Relaxed structures: amorphous Si50K30P12Na8 oxide

A learned potential made each cell by melting and quenching, and DFT then relaxed it at 0 K.

A cell of the glass, with its volume free (K12Na3O60P5Si20), relaxed in r2SCAN+rVV10:
100
Lattice="11.6143 0 0 0 11.6143 0 0 0 11.6143" pbc="T T T"
O 9.848 2.614 0.029
O 10.317 6.18 0.214
O 1.333 10.801 0.338
Si 0.093 0.117 0.412
Si 5.848 4.225 0.407
Si 11.295 7.63 0.379
O 6.961 8.064 0.53
O 4.532 7.268 0.678
K 7.722 10.548 0.684
Si 11.243 2.997 0.804
O 4.258 4.129 0.849
O 0.555 1.676 0.861
O 6.472 5.6 0.944
O 6.586 2.962 1.192
P 5.95 7.213 1.233
O 10.509 11.409 1.524
K 3.012 0.669 1.717
O 0.333 7.689 1.811
O 6.061 0.624 2.178
O 10.83 3.58 2.256
P 6.183 2.064 2.408
Si 3.845 3.887 2.389
K 2.79 7.74 2.55
O 6.032 7.307 2.745
O 2.398 3.315 2.846
O 4.827 2.669 2.931
Si 10.424 0.09 3.11
O 4.092 5.256 3.168
K 8.01 5.382 3.209
O 8.909 0.522 3.492
O 7.176 2.5 3.508
O 11.375 1.341 3.551
Si 10.927 2.903 3.734
Na 11.346 7.176 3.837
O 10.911 10.397 3.937
O 9.483 2.939 4.43
Si 8.337 1.743 4.454
Si 2.018 3.255 4.475
O 0.459 3.665 4.569
Si 3.937 5.543 4.785
K 5.331 8.802 4.76
O 2.327 1.772 5.014
O 10.014 5.92 5.092
O 3.427 6.989 5.051
O 2.911 4.333 5.279
O 5.389 5.08 5.401
O 0.346 8.687 5.35
P 11.585 10.131 5.371
O 1.234 11.06 5.362
O 7.845 1.39 5.874
O 7.831 5.423 6.071
Si 1.599 0.849 6.206
K 5.287 1.798 6.331
Na 9.09 8.844 6.296
O 7.093 9.577 6.336
P 9.359 5.751 6.421
O 10.6 10.532 6.435
Si 6.313 5.466 6.658
O 0.398 1.528 6.939
Na 9.777 1.06 7.055
O 9.848 4.401 7.135
K 1.904 7.429 7.072
O 2.868 0.527 7.188
O 5.904 6.946 7.166
O 4.737 10.385 7.254
O 9.425 6.884 7.392
Si 6.319 10.054 7.607
O 6.12 4.349 7.806
Si 3.314 10.761 8.011
O 2.124 9.736 8.05
O 7.06 11.273 8.384
P 5.498 7.422 8.664
O 4.006 7.535 8.713
Si 9.807 4.12 8.752
O 6.213 8.818 8.763
O 5.235 1.506 8.86
O 7.448 2.37 8.871
K 11.356 9.896 9.013
O 10.107 2.534 9.072
Si 6.928 3.861 9.132
O 8.368 4.645 9.318
Si 6.839 0.906 9.429
K 1.493 1.896 9.403
O 10.979 5.018 9.422
O 6.109 6.46 9.617
O 3.664 11.182 9.566
Si 4.484 0.875 10.175
K 8.475 7.403 10.164
O 8.391 0.709 10.281
Si 9.724 1.568 10.377
K 3.446 5.657 10.442
O 5.999 3.942 10.46
O 10.949 0.481 10.573
K 2.799 8.984 10.731
O 5.969 0.397 10.793
Si 11.455 5.476 10.908
O 0.866 6.744 10.904
O 3.548 1.745 11.08
O 10.599 8.789 11.194
O 0.461 4.119 11.579

A cell of the glass, with its volume free (K12Na3O60P5Si20), relaxed in r2SCAN+rVV10:
100
Lattice="11.7448 0 0 0 11.7448 0 0 0 11.7448" pbc="T T T"
K 4.025 3.944 0.094
Si 3.152 9.375 0.088
Si 2.22 0.258 0.204
K 8.961 3.547 0.369
Si 5.053 7.132 0.431
O 3.497 10.938 0.377
O 6.558 7.833 0.478
O 1.626 9.172 0.497
O 10.991 9.663 0.64
Si 9.436 9.946 0.844
O 4.071 8.352 0.901
O 7.308 1 1.061
Na 1.104 2.929 1.121
K 0.651 6.924 1.502
O 1.605 0.506 1.731
O 8.796 8.703 1.671
O 9.309 11.309 1.701
O 7.102 4.724 1.832
O 5.035 6.167 1.803
Si 7.252 8.285 1.861
P 8.339 0.724 2.095
O 6.495 9.573 2.519
O 9.127 1.891 2.572
P 6.281 5.676 2.639
O 11.685 4.711 2.796
O 7.146 7.012 2.894
O 2.241 3.636 3.102
Si 1.809 11.735 3.237
K 6.481 2.661 3.325
O 7.59 0.117 3.401
O 1.147 10.268 3.354
P 1.044 4.32 3.712
O 3.387 11.572 3.659
Si 6.917 10.428 3.825
O 5.794 5.182 3.96
O 0.43 7.92 4.205
O 1.131 0.982 4.312
O 10.487 10.062 4.338
Si 0.247 9.514 4.446
O 1.673 5.598 4.473
Na 3.795 4.534 4.662
O 7.939 9.581 4.724
O 5.642 10.775 4.739
O 0.452 3.418 4.888
K 8.811 5.832 4.916
Si 4.067 10.978 5.003
K 9.774 1.613 5.085
Si 0.766 6.731 5.327
O 3.408 9.581 5.487
Si 9.345 9.909 5.52
Si 1.126 2.054 5.553
O 5.277 2.583 5.674
O 7.902 3.351 5.653
O 2.667 2.542 5.906
O 11.265 6.057 5.943
O 0.838 9.845 5.969
O 3.968 0.297 6.225
O 9.757 8.512 6.24
O 1.918 7.478 6.31
Si 4.027 1.894 6.494
Si 6.665 3.067 6.547
Si 2.204 9.074 6.462
O 9.254 11.169 6.451
O 0.285 1.542 6.776
O 8.488 6.483 7.479
K 6.775 10.828 7.54
K 10.502 4.383 7.631
Si 9.415 7.73 7.624
Na 11.228 11.258 7.621
O 6.726 1.877 7.748
O 5.989 4.133 7.656
O 2.502 9.548 7.994
O 4.168 2.252 8.076
O 4.764 8.501 8.232
O 10.837 7.359 8.394
O 8.744 9.015 8.574
Si 5.644 2.817 8.666
P 3.897 9.556 8.836
K 6.404 6.513 8.915
O 4.44 10.933 8.97
K 1.589 1.831 9.109
O 1.008 4.434 9.14
K 2.687 6.513 9.207
O 10.919 10.07 9.853
Si 11.027 7.196 9.993
Si 9.463 9.334 9.99
O 5.785 2.936 10.2
O 3.346 9.05 10.229
O 11.076 5.671 10.53
O 0.538 8.094 10.472
P 0.479 4.489 10.56
O 9.68 7.837 10.66
O 4.695 6.346 10.885
O 11.451 3.259 10.994
O 1.108 11.216 10.982
K 5.514 0.491 11.061
Si 0.374 9.69 11.157
O 8.634 10.137 11.155
O 2.686 1.66 11.426
O 1.513 4.944 11.574

A cell of the glass, with its volume free (K12Na3O60P5Si20), relaxed in r2SCAN+rVV10:
100
Lattice="11.4846 0 0 0 11.4846 0 0 0 11.4846" pbc="T T T"
O 7.07 9.804 0.11
K 6.706 0.793 0.237
Si 1.189 2.441 0.248
Si 2.861 9.522 0.236
Si 5.811 8.921 0.297
O 10.317 9.007 0.315
O 0.001 6.769 0.583
O 4.414 9.748 0.638
O 1.44 3.927 0.695
O 8.547 2.72 0.969
P 10.511 7.707 1.206
O 1.165 1.404 1.494
O 5.96 7.847 1.538
O 1.965 9.015 1.474
O 9.197 7.178 1.661
K 10.481 4.37 1.919
K 2.352 6.107 1.88
O 4.828 4.935 2.339
K 9.006 10.456 2.368
O 11.154 8.362 2.512
Si 0.345 0.946 2.827
Si 0.99 9.292 2.754
O 0.63 10.823 2.88
K 3.329 2.899 2.993
O 6.912 0.441 3.089
O 10.327 1.316 3.057
Na 8.242 2.218 3.055
Si 5.652 8.067 3.098
O 4.044 8.218 3.3
Si 5.616 5.174 3.677
O 6.331 9.394 3.733
O 1.314 1.692 3.941
O 6.928 4.189 3.879
O 6.162 6.743 3.898
O 1.656 8.674 4.09
Si 6.2 11.008 4.134
O 9.411 4.508 4.227
O 1.994 4.956 4.368
K 9.049 7.367 4.423
O 4.609 11.473 4.367
Si 3.133 8.342 4.64
O 9.967 9.912 4.852
P 8.131 4.245 4.994
O 4.657 4.869 5.024
Na 9.814 1.207 5.414
Si 3.116 5.382 5.371
O 2.141 0.058 5.526
P 1.685 1.586 5.466
O 3.277 7.007 5.48
O 8.118 2.857 5.629
Si 3.679 11.061 5.637
O 2.907 2.416 5.693
O 3.666 9.451 5.678
O 6.767 11.036 5.679
O 7.78 5.362 5.941
K 0.001 4.423 5.972
O 0.452 1.826 6.268
Si 10.119 9.912 6.405
K 5.366 2.677 6.508
K 5.941 6.896 6.768
O 4.289 0.116 7.03
O 2.793 5.122 6.995
O 0.04 10.488 7.032
O 9.829 8.446 7.121
Si 7.408 10.609 7.089
O 8.981 10.993 7.079
O 7.336 9.014 7.402
Si 8.593 8.221 8.198
K 7.853 4.283 8.273
O 6.5 11.306 8.284
O 4.792 4.687 8.438
P 3.46 5.381 8.404
Si 4.897 11.041 8.418
O 3.808 6.979 8.454
Si 0.29 11.14 8.475
O 8.164 6.772 8.555
O 4.455 9.5 8.635
O 1.821 0.163 8.711
O 10.757 0.895 8.77
O 2.463 5.116 9.476
Si 4.111 8.174 9.516
O 8.962 9.141 9.517
O 4.276 0.457 9.63
O 11.448 10.01 9.62
Si 2.684 0.521 10.038
O 8.806 2.223 10.009
Si 10.132 1.304 10.207
Si 10.049 9.86 10.44
Na 0.35 5.169 10.531
O 5.384 7.911 10.498
O 2.833 8.423 10.503
O 2.402 1.964 10.697
O 6.994 3.757 10.75
O 9.419 4.514 10.864
O 9.681 11.384 10.945
O 11.254 2.172 10.969
P 8.42 3.402 11.118
K 7.675 6.499 11.108
K 4.45 4.123 11.18
O 2.314 10.93 11.182

A cell of the glass, with its volume free (K12Na3O60P5Si20), relaxed in r2SCAN+rVV10:
100
Lattice="11.6201 0 0 0 11.6201 0 0 0 11.6201" pbc="T T T"
Si 7.203 6.904 0.181
O 8.465 7.861 0.277
Si 10.031 0.101 0.379
Si 5.022 8.996 0.428
Si 9.839 8.619 0.564
O 11.536 0.418 0.712
O 6.516 2.367 0.65
O 5.855 7.6 0.681
O 9.605 10.188 0.787
Si 8.063 2.46 0.872
O 8.874 1.046 1.059
O 7.436 5.569 1.06
K 1.794 6.822 1.149
O 3.157 11.539 1.388
K 11.307 2.922 1.678
O 10.537 7.933 1.858
O 4.984 9.632 1.931
O 8.519 3.442 2.169
K 4.588 2.738 2.411
Si 8.085 4.992 2.422
Na 1.199 11.3 2.384
Si 4.106 10.914 2.467
O 1.025 4.872 2.816
O 9.367 5.809 2.98
K 7.77 10.876 3.059
Si 9.612 7.452 3.173
O 5.166 0.304 3.284
O 8.263 8.234 3.319
O 6.833 5.053 3.49
O 9.786 1.045 3.794
K 5.716 7.844 3.886
O 3.465 10.396 3.927
O 2.49 3.15 4.029
P 1.578 4.528 4.148
O 11.253 10.342 4.136
O 0.789 1.065 4.192
O 10.68 7.689 4.414
Si 10.948 0.317 4.529
Na 9.673 3.156 4.664
Si 4.765 11.128 4.742
O 5.603 3.298 4.812
P 6.61 4.375 4.924
Si 1.473 2.283 5.011
O 0.464 3.632 5.031
O 2.251 5.552 4.961
Si 11.077 9.051 5.162
O 5.94 10.194 5.175
O 7.915 4.068 5.573
O 5.942 5.678 5.64
O 4.229 0.579 5.843
O 0.765 8.853 6.091
O 10.819 0.406 6.169
O 9.892 9.566 6.201
O 2.018 1.85 6.437
O 2.197 10.905 6.842
K 7.297 9.053 6.921
Si 3.062 0.652 6.997
K 6.06 2.067 7.194
P 5.712 5.885 7.217
Si 10.316 10.833 7.152
K 2.138 6.269 7.414
O 4.742 7 7.365
Si 1.318 9.676 7.425
O 7.161 6.462 7.626
O 5.485 4.586 7.905
O 8.991 11.306 7.925
O 11.566 10.422 8.095
O 3.54 1.049 8.432
O 1.983 8.771 8.502
O 5.503 10.056 8.839
O 8.643 2.058 8.904
O 8.348 4.579 9.019
Si 7.987 6.149 8.986
O 9.306 7.082 8.97
Na 4.036 8.359 9.08
O 0.236 6.306 9.248
Si 8.656 0.478 9.295
K 1.046 1.579 9.322
O 1.635 4.223 9.385
O 10.791 3.573 9.467
O 7.826 9.311 9.605
Si 9.184 3.383 9.696
O 7.142 0.098 9.782
P 6.631 10.162 9.805
Si 10.553 6.956 10.002
Si 0.095 4.824 10.082
O 7.013 6.42 10.259
O 9.821 0.222 10.364
K 5.559 4.108 10.524
K 4.542 0.808 10.838
P 2.37 4.191 10.805
K 1.521 10.075 10.778
O 10.383 5.623 10.935
O 10.817 8.312 10.88
O 3.295 5.342 11.036
O 2.892 2.835 11.154
O 8.882 3.191 11.257
O 3.65 8.759 11.338
O 6.069 10.064 11.286
O 0.942 4.506 11.53
